Relaxed point defects in TiSi9N16Ge2 (Pm)

Each is one defect in a periodic cell, named by the atoms that it adds and removes. Nearby atoms may have rearranged, and its site needn't be the most stable one. Unless it was free, the lattice is the bulk crystal's, which may come from another functional.

Ti in place of one N atom (Ge8N63Si36Ti5, charge +7), loosely relaxed in r2SCAN:
112
Lattice="3.8757 5.908 -6.6696 3.8757 -5.908 -6.6696 -11.7281 0 -6.6543" pbc="T T T"
Si -3.611 0.001 -17.422
Ti 3.031 0.035 -15.934
N -3.71 0.002 -15.686
N -6.493 -1.449 -15.534
N -6.491 1.449 -15.538
N -0.797 0.003 -15.306
Ti -5.5 -2.944 -14.978
Ti -5.5 2.944 -14.976
Ti -5.506 0 -14.916
Si -2.375 -2.943 -14.51
Si -2.477 0.003 -14.473
Si -2.376 2.951 -14.509
Si 0.865 0 -14.384
Si 5.924 -0.002 -13.686
N -2.387 -1.473 -13.556
N -2.387 1.48 -13.556
N -5.253 -2.942 -13.077
N -5.253 2.942 -13.076
N -5.245 0.001 -13.044
N 1.914 0.002 -13.034
Si -5.303 -4.422 -12.208
Si -5.303 4.424 -12.207
Si -5.27 -1.482 -12.148
Si 2.224 -1.474 -12.077
Si -5.27 1.484 -12.147
Si 2.223 1.477 -12.077
Si -2.312 -4.381 -11.87
Si -2.31 4.388 -11.868
Si -2.297 -1.466 -11.808
Si -2.297 1.473 -11.808
N 6.485 0 -11.648
Ge 5.375 -1.554 -11.542
Ge 5.374 1.554 -11.541
N -1.492 -2.961 -11.335
N -1.47 0.003 -11.347
N -1.492 2.968 -11.332
N -3.878 -4.473 -11.161
N -6.717 -4.419 -11.199
N -6.73 -1.479 -11.213
N -6.731 1.481 -11.213
N -6.719 4.421 -11.2
N -3.878 4.476 -11.161
N -3.874 -1.492 -11.11
N 3.611 -1.434 -11.086
N 3.61 1.432 -11.087
N -3.873 1.495 -11.109
N 0.871 -1.501 -10.98
N 0.87 1.505 -10.981
Si -7.485 -2.936 -10.66
Si -7.49 0.001 -10.711
Si -7.485 2.939 -10.66
Si 0.075 -2.997 -10.625
Si 0.075 3.002 -10.62
Si 0.051 0.003 -10.539
Si -4.124 -4.362 -9.504
Si -4.12 4.366 -9.504
Si -4.067 -1.473 -9.406
Si -4.066 1.479 -9.405
Ge 3.429 -1.467 -9.254
Ge 3.43 1.466 -9.254
N -7.572 0.003 -8.978
N -0.165 -3.373 -8.889
N -4.834 -2.96 -8.871
N -7.561 -2.932 -8.938
N -4.801 0.003 -8.851
N -7.56 2.939 -8.938
N -4.833 2.966 -8.871
N -0.159 3.359 -8.886
N -0.191 0.001 -8.82
N -2.511 -4.536 -8.691
N 2.573 -2.969 -8.744
N -10.411 -1.477 -8.678
N -2.487 -1.525 -8.654
N -10.413 1.477 -8.676
N -2.487 1.531 -8.653
N 2.577 2.969 -8.741
N -2.509 4.544 -8.692
N 2.62 0 -8.593
Ti -9.375 0.001 -8.284
Si -1.733 -3.008 -8.169
Si -1.79 0.004 -8.203
Si -1.728 3.016 -8.172
Si -6.244 0.003 -7.886
Si 1.203 -3.044 -7.754
Si 1.152 0 -7.757
Si 1.204 3.04 -7.755
N -6.212 -1.461 -6.909
N 1.057 -1.521 -6.892
N -6.212 1.468 -6.91
N 1.061 1.52 -6.889
N 1.303 -4.414 -6.738
N 1.308 4.411 -6.736
N -1.603 -3.034 -6.453
N -1.604 3.037 -6.453
N -9.154 0 -6.396
N -1.897 0.002 -6.363
Si -1.441 -1.583 -5.512
Si -1.44 1.586 -5.513
Si -3.469 0.001 -5.154
Ge 1.611 -1.475 -5.085
Ge 1.611 1.474 -5.083
N -5.223 0.005 -4.665
N -2.942 -1.509 -4.574
N 2.581 -0.001 -4.642
N -2.942 1.511 -4.572
N 2.549 -2.922 -4.471
N -0.138 -1.467 -4.451
N -0.138 1.465 -4.451
N 2.546 2.921 -4.464
Ge -0.393 -1.482 -2.634
Ge -0.394 1.481 -2.634
N -1.252 0 -1.948

Ti in place of one N atom (Ge8N63Si36Ti5, charge -1, atomic moments summing to 1.6 μB), loosely relaxed in r2SCAN:
112
Lattice="3.8757 5.908 -6.6696 3.8757 -5.908 -6.6696 -11.7281 0 -6.6543" pbc="T T T"
Si -3.638 0.007 -17.277
N -3.7 0.003 -15.584
N 3.723 0.001 -15.562
N -0.986 -0.001 -15.529
N -6.59 -1.408 -15.409
Ti -5.559 0.222 -15.08
Ti -5.556 2.732 -15.081
Ti -5.593 -2.867 -14.9
Si 2.137 0 -14.872
Si -2.439 -2.951 -14.505
Si -2.403 0.002 -14.503
Si 5.076 0.001 -14.493
Si -2.402 2.954 -14.503
N -2.407 -1.474 -13.546
N -2.394 1.478 -13.533
Ti -7.298 1.482 -13.391
N 2.268 0.001 -13.133
N -5.326 -2.941 -13.001
N -5.427 0.057 -13.013
N -5.426 2.898 -13.014
Si 2.307 -1.48 -12.199
Si 2.321 1.475 -12.168
Si -5.308 -4.431 -12.123
Si -5.334 -1.448 -12.135
Si -5.203 1.477 -12.062
Si -5.334 4.403 -12.134
Si -2.306 -4.431 -11.807
Si -2.306 -1.475 -11.806
Ge 5.447 -1.473 -11.752
Si -2.258 1.477 -11.796
Si -2.307 4.429 -11.806
Ge 5.457 1.477 -11.744
N -1.483 -2.953 -11.342
N -1.462 -0.007 -11.341
N -1.461 2.962 -11.341
N -6.769 -4.43 -11.179
N -6.774 -1.475 -11.156
N 3.697 -1.496 -11.191
N 6.403 -0.002 -11.17
N -6.772 1.478 -11.154
N 3.72 1.475 -11.159
N -6.774 4.43 -11.155
N -3.896 -4.431 -11.102
N 0.924 -1.481 -11.119
N -3.905 -1.448 -11.113
N -3.838 1.477 -11.057
N 0.912 1.477 -11.131
N -3.905 4.4 -11.113
Si -7.512 -2.959 -10.607
Si 0.1 -2.953 -10.616
Si -7.54 -0.014 -10.594
Si 0.119 -0.001 -10.615
Si -7.54 2.97 -10.593
Si 0.119 2.954 -10.615
Si -4.096 -4.432 -9.382
Si -4.106 -1.472 -9.388
Ge 3.44 -1.464 -9.373
Si -4.106 4.425 -9.388
Si -4.095 1.477 -9.342
Ge 3.704 1.474 -9.29
N -7.574 -2.952 -8.914
N -4.861 -2.953 -8.859
N -0.152 -2.954 -8.892
N -7.645 0.004 -8.906
N -4.893 0.003 -8.863
N -0.145 0.002 -8.893
N -7.647 2.954 -8.906
N -4.893 2.951 -8.862
N -0.144 2.953 -8.893
N 2.57 -2.956 -8.821
N 2.585 0.03 -8.824
N 2.591 2.921 -8.816
N -2.528 -4.431 -8.662
N -10.464 -1.546 -8.738
N -2.532 -1.474 -8.665
N -10.407 1.477 -8.713
N -2.532 4.426 -8.665
N -2.526 1.477 -8.64
Si -1.738 -2.955 -8.202
Ti -9.468 -0.085 -8.231
Si -1.728 -0.002 -8.204
Si -1.727 2.955 -8.204
Si 1.2 -2.955 -7.823
Si -6.314 -0.001 -7.836
Si 1.217 0.004 -7.835
Si 1.218 2.95 -7.835
N 1.267 -4.431 -6.908
N -6.282 -1.477 -6.876
N 1.254 -1.477 -6.914
N -6.294 1.478 -6.879
N 1.279 1.477 -6.902
N 1.252 4.432 -6.914
N -1.607 -2.958 -6.463
N -1.613 0.001 -6.467
N -1.612 2.951 -6.468
N -9.201 -0.013 -6.331
Si -1.569 -1.476 -5.529
Si -1.582 1.476 -5.522
Ge 1.572 -1.481 -5.082
Ge 1.541 1.477 -5.063
N -5.359 -0.001 -4.672
N 2.569 0.009 -4.634
N 2.57 2.945 -4.636
N 2.528 -2.952 -4.498
N -0.179 -1.462 -4.521
N -2.972 1.477 -4.458
N -0.194 1.475 -4.492
N -2.952 -1.474 -4.45
Si -3.776 -0.001 -3.946
Ge -0.433 -1.493 -2.703
Ge -0.404 1.476 -2.668
N -1.305 0 -2.153

Ti in place of one N atom (Ge8N63Si36Ti5, charge -3), loosely relaxed in r2SCAN:
112
Lattice="3.8757 5.908 -6.6696 3.8757 -5.908 -6.6696 -11.7281 0 -6.6543" pbc="T T T"
Si -3.621 -0.001 -17.289
N -3.654 -0.002 -15.602
N 3.725 0.004 -15.553
N -0.966 0.003 -15.514
Ti -5.522 0.128 -15.061
Ti -5.598 2.717 -15.128
Ti -5.583 -2.83 -14.886
Si 2.145 0.004 -14.849
Si -2.446 -2.946 -14.511
Si -2.393 0.003 -14.501
Si 5.093 0.016 -14.483
Si -2.411 2.955 -14.502
N -2.389 -1.476 -13.539
Ti -7.134 1.483 -13.458
N -2.379 1.478 -13.528
N 2.284 0.009 -13.114
N -5.301 -2.954 -12.977
N -5.361 0.032 -13
N -5.364 2.918 -13.026
Si 2.306 -1.48 -12.199
Si -5.312 4.405 -12.154
Si -5.302 -4.433 -12.114
Si -5.313 -1.459 -12.135
Si -5.2 1.485 -12.087
Si 2.357 1.477 -12.107
Si -2.308 -4.43 -11.803
Si -2.299 -1.473 -11.797
Ge 5.457 -1.483 -11.769
Si -2.25 1.48 -11.789
Si -2.297 4.429 -11.8
Ge 5.433 1.467 -11.645
N -1.482 -2.957 -11.333
N -1.461 -0.009 -11.332
N -1.456 2.966 -11.334
N -6.761 -4.427 -11.172
N -6.758 -1.472 -11.159
N 3.704 -1.521 -11.216
N 6.438 -0.028 -11.217
N 0.885 1.475 -11.16
N -6.751 4.425 -11.167
N -3.888 -4.432 -11.084
N -3.891 -1.459 -11.095
N 0.906 -1.49 -11.141
N -6.752 1.48 -11.146
N -3.834 1.478 -11.059
N 3.716 1.475 -11.057
N -3.892 4.409 -11.105
Si -7.502 -2.952 -10.601
Si 0.103 -2.954 -10.607
Si -7.526 -0.003 -10.612
Si 0.133 0.001 -10.6
Si -7.523 2.963 -10.61
Si 0.143 2.957 -10.593
Si -4.086 -4.429 -9.368
Si -4.108 -1.478 -9.378
Ge 3.392 -1.449 -9.403
Si -4.113 1.476 -9.355
Si -4.105 4.431 -9.387
Ge 3.682 1.482 -9.06
N 2.379 2.96 -9.068
N 2.418 0.007 -9.021
N -0.153 -2.954 -8.88
N 2.543 -2.975 -8.859
N -7.564 -2.938 -8.915
N -7.644 0.002 -8.919
N -4.898 -0.001 -8.862
N -0.19 0.002 -8.888
N -7.638 2.964 -8.92
N -4.893 2.956 -8.862
N -0.199 2.95 -8.886
N -4.853 -2.957 -8.844
N -10.54 -1.539 -8.693
N 5.043 -1.426 -8.721
N -10.394 1.486 -8.696
N -2.521 -4.429 -8.641
N -2.544 -1.48 -8.634
N -2.562 1.475 -8.622
N -2.543 4.436 -8.64
Si -1.732 -2.955 -8.175
Ti -9.474 -0.101 -8.235
Si -1.754 0.003 -8.192
Si -1.76 2.952 -8.193
Si 1.201 -0.003 -7.867
Si 1.198 2.96 -7.876
Si 1.215 -2.969 -7.81
Si -6.328 -0.003 -7.841
N 1.27 -4.431 -6.865
N -6.271 -1.474 -6.871
N 1.273 -1.474 -6.924
N -6.29 1.48 -6.879
N 1.276 1.48 -6.937
N 1.273 4.427 -6.932
N -1.621 0.007 -6.462
N -1.63 2.948 -6.463
N -1.589 -2.961 -6.44
N -9.178 -0.002 -6.319
Si -1.566 -1.471 -5.522
Si -1.574 1.478 -5.512
Ge 1.578 -1.479 -5.089
Ge 1.559 1.477 -5.096
N -5.36 0.006 -4.664
N 2.572 0.01 -4.636
N 2.582 2.941 -4.65
N 2.544 -2.94 -4.509
N -2.974 -1.457 -4.479
N -0.171 -1.43 -4.534
N -2.974 1.479 -4.458
N -0.177 1.48 -4.502
Si -3.774 0.003 -3.941
Ge -0.474 -1.508 -2.718
Ge -0.371 1.479 -2.666
N -1.322 0.022 -2.182

Ti in place of one N atom (Ge8N63Si36Ti5, charge +2, atomic moments summing to 2.5 μB), loosely relaxed in r2SCAN:
112
Lattice="3.8757 5.908 -6.6696 3.8757 -5.908 -6.6696 -11.7281 0 -6.6543" pbc="T T T"
Si -3.648 0.004 -17.311
N -3.756 0.004 -15.595
N -1.011 -0.007 -15.569
N 3.719 -0.004 -15.564
N -6.489 -1.436 -15.458
Ti -5.533 0.112 -14.956
Ti -5.523 2.83 -15.027
Ti -5.544 -2.933 -14.923
Si 2.132 -0.003 -14.863
Si -2.406 -2.958 -14.519
Si -2.398 -0.004 -14.518
Si 5.037 -0.003 -14.473
Si -2.388 2.954 -14.519
N -2.415 -1.48 -13.573
N -2.412 1.476 -13.568
N -5.312 -0.009 -13.057
N 2.278 -0.004 -13.118
N -5.41 2.927 -13.084
N -5.327 -2.97 -13.034
Si 2.307 -1.483 -12.181
Si -5.243 1.465 -12.155
Si 2.317 1.474 -12.166
Si -5.312 4.42 -12.154
Si -5.289 -4.441 -12.119
Si -5.285 -1.487 -12.138
Si -2.294 -4.435 -11.828
Si -2.29 -1.478 -11.825
Si -2.273 1.474 -11.821
Ge 5.451 1.48 -11.78
Si -2.298 4.426 -11.831
Ge 5.435 -1.459 -11.747
N -1.475 -2.954 -11.371
N -1.458 -0.004 -11.356
N -1.46 2.955 -11.362
N -6.807 1.475 -11.295
N -6.761 -4.435 -11.179
N -6.753 -1.484 -11.191
N 6.408 0.012 -11.206
N -6.759 4.435 -11.179
N -3.886 -4.441 -11.115
N -3.886 -1.475 -11.124
N 0.942 -1.478 -11.079
N 3.696 -1.494 -11.129
N -3.877 1.48 -11.119
N 0.943 1.476 -11.088
N 3.721 1.475 -11.134
N -3.904 4.404 -11.144
Si -7.511 -2.958 -10.65
Si -7.51 -0.025 -10.652
Si 0.086 -2.951 -10.615
Si 0.116 0.004 -10.613
Si 0.113 2.948 -10.62
Si -7.505 2.977 -10.626
Si -4.092 -4.435 -9.391
Si -4.089 -1.478 -9.398
Si -4.085 1.474 -9.389
Si -4.1 4.424 -9.41
Ge 3.476 -1.448 -9.305
Ge 3.801 1.479 -9.294
N -7.637 0.008 -8.957
N -10.352 1.478 -9.002
N -7.613 -2.953 -8.933
N -4.877 -2.954 -8.893
N -0.154 -2.951 -8.895
N -4.892 0.002 -8.908
N -0.103 0.018 -8.877
N -7.639 2.944 -8.938
N -4.897 2.945 -8.908
N -0.112 2.94 -8.884
N -10.367 -1.517 -8.793
N 2.628 -2.924 -8.685
N -2.523 -1.474 -8.665
N -2.514 1.474 -8.671
N -2.532 4.426 -8.675
N -2.536 -4.433 -8.647
N 2.773 0.077 -8.54
N 2.768 2.887 -8.523
Ti -9.414 -0.022 -8.266
Si -1.74 -2.957 -8.191
Si -1.717 -0.004 -8.208
Si -1.725 2.957 -8.212
Si -6.285 -0.001 -7.859
Si 1.164 -2.942 -7.804
Si 1.212 0.011 -7.775
Si 1.189 2.956 -7.774
N 1.21 -4.426 -6.91
N -6.297 -1.477 -6.909
N 1.192 -1.477 -6.886
N -6.298 1.472 -6.907
N 1.184 4.439 -6.884
N 1.327 1.485 -6.791
Ti 3.499 1.642 -6.558
N -1.606 -0.001 -6.464
N -1.608 2.951 -6.467
N -1.596 -2.956 -6.447
N -9.213 -0.001 -6.373
Si -1.567 -1.475 -5.512
Si -1.643 1.475 -5.537
Ge 1.565 -1.485 -5.081
N 2.633 0.036 -4.797
Ge 1.45 1.481 -4.791
N 2.638 2.935 -4.784
N -5.355 -0.01 -4.701
N 2.529 -2.961 -4.512
N -0.178 -1.467 -4.46
N -2.933 -1.48 -4.409
N -2.989 1.474 -4.437
N -0.305 1.476 -4.446
Si -3.792 -0.008 -3.945
Ge -0.402 -1.499 -2.638
Ge -0.472 1.479 -2.627
N -1.25 -0.024 -2.015

Ti in place of one N atom (Ge8N63Si36Ti5, charge +4, atomic moments summing to 0.9 μB), loosely relaxed in r2SCAN:
112
Lattice="3.8757 5.908 -6.6696 3.8757 -5.908 -6.6696 -11.7281 0 -6.6543" pbc="T T T"
Si -3.64 0.005 -17.318
N -3.754 0.008 -15.59
N -1.02 -0.005 -15.586
N 3.72 -0.001 -15.556
N -6.454 -1.492 -15.514
Ti -5.543 0.022 -15.077
Ti -5.542 2.933 -15.078
Ti -5.514 -2.973 -14.931
Si 2.129 0.001 -14.859
Si -2.385 -2.956 -14.519
Si -2.376 -0.002 -14.508
Si 5.027 -0.005 -14.459
Si -2.375 2.957 -14.508
N -2.419 -1.478 -13.58
N -2.415 1.478 -13.569
N -5.345 -2.971 -13.052
N -5.435 0.015 -13.14
N 2.285 -0.003 -13.111
N -5.435 2.937 -13.14
Si -5.31 -1.479 -12.166
Si 2.304 -1.484 -12.182
Si -5.235 1.476 -12.198
Si 2.306 1.476 -12.167
Si -5.31 4.431 -12.166
Si -5.286 -4.432 -12.112
Si -2.287 -4.431 -11.826
Si -2.288 -1.475 -11.829
Si -2.262 1.477 -11.82
Ge 5.449 1.477 -11.77
Si -2.289 4.429 -11.829
Ge 5.433 -1.47 -11.747
N -1.474 -2.948 -11.369
N -1.453 -0.003 -11.354
N -1.453 2.957 -11.355
N -6.828 1.477 -11.341
N -6.769 -4.431 -11.18
N -6.758 -1.489 -11.192
N -3.906 -1.447 -11.162
N -3.889 1.476 -11.152
N -6.758 4.443 -11.193
N -3.906 4.399 -11.161
N -3.885 -4.432 -11.121
N 0.953 -1.479 -11.063
N 3.698 -1.497 -11.117
N 6.375 0.008 -11.109
N 0.95 1.477 -11.075
N 3.724 1.475 -11.121
Si -7.514 -2.959 -10.648
Si 0.086 -2.95 -10.608
Si -7.495 -0.034 -10.64
Si 0.123 0.004 -10.611
Si -7.495 2.988 -10.64
Si 0.123 2.951 -10.61
Si -4.091 -4.431 -9.396
Si -4.096 -1.473 -9.422
Si -4.086 1.477 -9.408
Si -4.097 4.426 -9.421
Ge 3.465 -1.469 -9.304
Ge 3.734 1.477 -9.303
N -7.629 -2.959 -8.92
N -0.156 -2.951 -8.886
N -4.895 -2.95 -8.916
N -7.631 0.015 -8.95
N -4.9 0.007 -8.931
N -0.095 0.02 -8.868
N -7.63 2.942 -8.949
N -4.899 2.947 -8.93
N -0.094 2.936 -8.868
N -10.329 -1.461 -8.845
N -2.531 -1.475 -8.682
N -2.514 1.477 -8.691
N -2.531 4.429 -8.682
N -2.545 -4.431 -8.641
N 2.647 -2.929 -8.634
N 2.829 0.06 -8.453
N 2.83 2.895 -8.452
Ti -9.39 0.021 -8.261
Si -1.746 -2.956 -8.189
Si -1.723 -0.005 -8.213
Si -1.723 2.959 -8.214
Si 1.153 -2.948 -7.79
Si -6.261 0.004 -7.849
Si 1.201 0.005 -7.753
Si 1.202 2.95 -7.753
N 1.214 -4.43 -6.89
N -6.294 -1.474 -6.91
N 1.195 -1.482 -6.873
N -6.296 1.478 -6.909
N 1.194 4.437 -6.873
N 1.373 1.477 -6.76
N -1.607 -0.002 -6.469
Ti 3.443 1.479 -6.482
N -1.606 2.954 -6.469
N -1.59 -2.953 -6.441
N -9.221 0.014 -6.382
Si -1.571 -1.471 -5.512
Si -1.655 1.476 -5.548
Ge 1.558 -1.484 -5.077
N 2.658 0.046 -4.816
N 2.659 2.908 -4.817
N -5.35 -0.006 -4.699
Ge 1.449 1.477 -4.629
N 2.5 -2.962 -4.438
N -2.922 -1.475 -4.393
N -0.177 -1.461 -4.448
N -2.984 1.477 -4.428
N -0.325 1.475 -4.445
Si -3.79 -0.004 -3.938
Ge -0.409 -1.484 -2.635
Ge -0.505 1.476 -2.633
N 1.39 1.478 -2.447
N -1.229 -0.026 -1.963

Ti in place of one N atom (Ge8N63Si36Ti5, charge +6, atomic moments summing to 0.9 μB), loosely relaxed in r2SCAN:
112
Lattice="3.8757 5.908 -6.6696 3.8757 -5.908 -6.6696 -11.7281 0 -6.6543" pbc="T T T"
Si -3.606 0.002 -17.414
Ti 3.063 0.018 -15.886
N -3.709 0.003 -15.686
N -6.486 -1.446 -15.551
N -6.484 1.447 -15.554
N -0.797 0.002 -15.31
Ti -5.491 -2.941 -14.973
Ti -5.49 2.942 -14.972
Ti -5.494 0.001 -14.925
Si -2.394 -2.942 -14.521
Si -2.477 0.003 -14.479
Si -2.394 2.948 -14.52
Si 0.87 0 -14.388
Si 5.929 0 -13.687
N -2.386 -1.472 -13.557
N -2.386 1.479 -13.557
N -5.254 -2.941 -13.071
N -5.254 2.942 -13.07
N -5.251 0.001 -13.045
N 1.914 0.001 -13.03
Si -5.297 -4.422 -12.202
Si -5.297 4.424 -12.202
Si -5.273 -1.481 -12.144
Si 2.22 -1.475 -12.077
Si -5.273 1.482 -12.143
Si 2.219 1.477 -12.077
Si -2.304 -4.393 -11.879
Si -2.303 4.398 -11.877
Si -2.298 -1.469 -11.811
Si -2.298 1.475 -11.811
N 6.487 0.001 -11.652
Ge 5.376 -1.552 -11.542
Ge 5.376 1.553 -11.542
N -1.489 -2.965 -11.338
N -1.47 0.002 -11.347
N -1.489 2.97 -11.336
N -3.871 -4.472 -11.158
N -6.716 -4.42 -11.201
N -6.73 -1.479 -11.206
N -6.731 1.482 -11.206
N -6.717 4.423 -11.202
N -3.871 4.474 -11.159
N -3.873 -1.49 -11.109
N 3.61 -1.434 -11.088
N 3.609 1.433 -11.089
N -3.874 1.492 -11.109
N 0.869 -1.502 -10.977
N 0.869 1.506 -10.978
Si -7.484 -2.938 -10.651
Si -7.49 0.002 -10.692
Si -7.484 2.942 -10.651
Si 0.073 -3 -10.617
Si 0.073 3.004 -10.614
Si 0.049 0.003 -10.538
Si -4.118 -4.358 -9.499
Si -4.117 4.361 -9.499
Si -4.077 -1.473 -9.404
Si -4.077 1.477 -9.403
Ge 3.436 -1.467 -9.254
Ge 3.437 1.468 -9.255
N -7.585 0.004 -8.977
N -0.166 -3.351 -8.883
N -7.574 -2.955 -8.941
N -4.848 -2.958 -8.879
N -4.813 0.002 -8.853
N -7.574 2.962 -8.941
N -4.848 2.962 -8.879
N -0.163 3.343 -8.881
N -0.196 0.002 -8.818
N -2.527 -4.52 -8.671
N 2.58 -2.97 -8.74
N -10.393 -1.481 -8.701
N -10.395 1.481 -8.699
N 2.583 2.971 -8.738
N -2.527 4.524 -8.671
N -2.497 -1.523 -8.648
N 2.618 0.001 -8.6
N -2.497 1.527 -8.648
Ti -9.363 0.001 -8.284
Si -1.737 -3.007 -8.164
Si -1.796 0.003 -8.198
Si -1.734 3.012 -8.166
Si -6.269 0.003 -7.895
Si 1.202 -3.039 -7.757
Si 1.152 0.001 -7.759
Si 1.202 3.039 -7.758
N -6.227 -1.466 -6.918
N 1.064 -1.518 -6.893
N -6.227 1.473 -6.919
N 1.067 1.519 -6.892
N 1.302 -4.415 -6.743
N 1.304 4.415 -6.742
N -1.602 -3.03 -6.447
N -9.15 0.001 -6.392
N -1.9 0.002 -6.358
N -1.602 3.033 -6.447
Si -1.448 -1.581 -5.504
Si -1.447 1.584 -5.504
Ge 1.615 -1.474 -5.087
Si -3.482 0.001 -5.137
Ge 1.616 1.474 -5.086
N -5.221 0.004 -4.714
N 2.589 0 -4.658
N -2.937 -1.508 -4.56
N -2.936 1.511 -4.56
N 2.556 -2.924 -4.496
N -0.136 -1.466 -4.452
N -0.135 1.465 -4.453
N 2.555 2.925 -4.491
Ge -0.38 -1.481 -2.632
Ge -0.381 1.482 -2.632
N -1.23 0.001 -1.939

Si in place of one N atom (Ge8N63Si37Ti4, charge +1), loosely relaxed in r2SCAN:
112
Lattice="3.8757 5.908 -6.6696 3.8757 -5.908 -6.6696 -11.7281 0 -6.6543" pbc="T T T"
Si -3.73 0.021 -17.598
N -3.728 -2.799 -15.575
N -3.678 2.495 -15.577
N -6.576 -1.439 -15.459
N -0.965 -0.011 -15.516
Si -4.062 0.605 -15.45
Ti -5.523 -2.863 -14.911
Si 2.155 -0.014 -14.916
Ti -5.566 2.922 -14.888
Si -2.396 -2.939 -14.482
Si 5.07 0.004 -14.523
Ti -6.322 0.104 -14.482
Si -2.322 2.887 -14.439
Si -2.236 0.002 -14.33
N -2.326 -1.503 -13.474
N -2.209 1.492 -13.415
N 2.242 -0.012 -13.179
N -5.248 -2.912 -13.021
N -5.272 2.917 -12.989
N -5.423 -0.01 -12.829
Si -5.246 -4.425 -12.169
Si 2.291 -1.486 -12.244
Si 2.288 1.459 -12.249
Si -5.274 4.424 -12.12
Si -5.284 -1.511 -12.019
Si -5.287 1.491 -12.002
Si -2.288 -4.443 -11.812
Ge 5.427 -1.506 -11.846
Ge 5.42 1.473 -11.833
Si -2.294 4.413 -11.792
Si -2.274 -1.499 -11.734
Si -2.257 1.479 -11.692
N 6.433 -0.019 -11.638
N -6.767 -4.423 -11.365
N -1.458 -2.985 -11.332
N -1.465 -0.021 -11.264
N -1.464 2.972 -11.286
N 3.692 -1.479 -11.238
N 3.686 1.433 -11.229
N -6.768 4.433 -11.227
N -3.883 -4.437 -11.107
N -6.76 -1.541 -11.068
N 0.941 -1.485 -11.124
N -6.763 1.497 -11.071
N 0.944 1.464 -11.113
N -3.888 4.42 -11.092
N -3.87 -1.495 -11.046
N -3.867 1.474 -11.037
Si -7.522 -3.039 -10.668
Si 0.128 -2.971 -10.631
Si -7.524 -0.02 -10.607
Si 0.132 -0.016 -10.6
Si -7.542 2.993 -10.62
Si 0.13 2.958 -10.607
Ge 3.426 -1.494 -9.455
Ge 3.296 1.529 -9.471
Si -4.075 -4.44 -9.39
Si -4.087 4.411 -9.375
Si -4.08 -1.48 -9.333
Si -4.096 1.458 -9.322
N -4.863 -2.965 -8.86
N -0.138 -2.934 -8.92
N -7.641 -0.094 -8.899
N -0.104 -0.011 -8.879
N -0.177 2.911 -8.908
N 2.45 3.011 -8.933
N -0.139 5.9 -8.941
N 2.592 -2.953 -8.822
N -4.89 -0.017 -8.833
N -4.872 2.943 -8.842
N -2.507 -4.435 -8.687
N -10.432 -1.471 -8.663
N 2.659 -0.01 -8.736
N -10.393 1.537 -8.701
N -2.521 4.414 -8.673
N -2.511 -1.478 -8.642
N -2.525 1.447 -8.636
N 4.856 1.709 -8.549
Si -1.715 -2.959 -8.222
Ti -9.428 0.023 -8.227
Si -1.699 -0.012 -8.196
Si -1.744 2.934 -8.214
Si 1.195 -2.942 -7.849
Si -6.299 -0.028 -7.819
Si 1.224 -0.008 -7.793
Si 1.15 2.951 -7.846
N 1.192 -4.408 -6.964
N 1.18 4.416 -6.972
N -6.31 -1.521 -6.885
N 1.279 -1.491 -6.897
N -6.318 1.469 -6.892
N 1.279 1.486 -6.916
N -1.601 -2.962 -6.484
N -1.559 -0.013 -6.462
N -1.606 2.935 -6.48
N -9.123 -0.014 -6.36
Si -1.549 -1.491 -5.53
Si -1.544 1.465 -5.53
Ge 1.59 -1.494 -5.072
Ge 1.601 1.474 -5.092
N -5.342 -0.012 -4.714
N 2.577 -0.013 -4.594
N 2.54 2.967 -4.566
N 2.509 -2.996 -4.472
N -2.943 -1.482 -4.476
N -0.152 -1.502 -4.497
N -2.933 1.465 -4.466
N -0.145 1.467 -4.504
Si -3.758 -0.009 -3.987
Ge -0.417 -1.47 -2.688
Ge -0.39 1.486 -2.692
N -1.251 0.017 -2.105
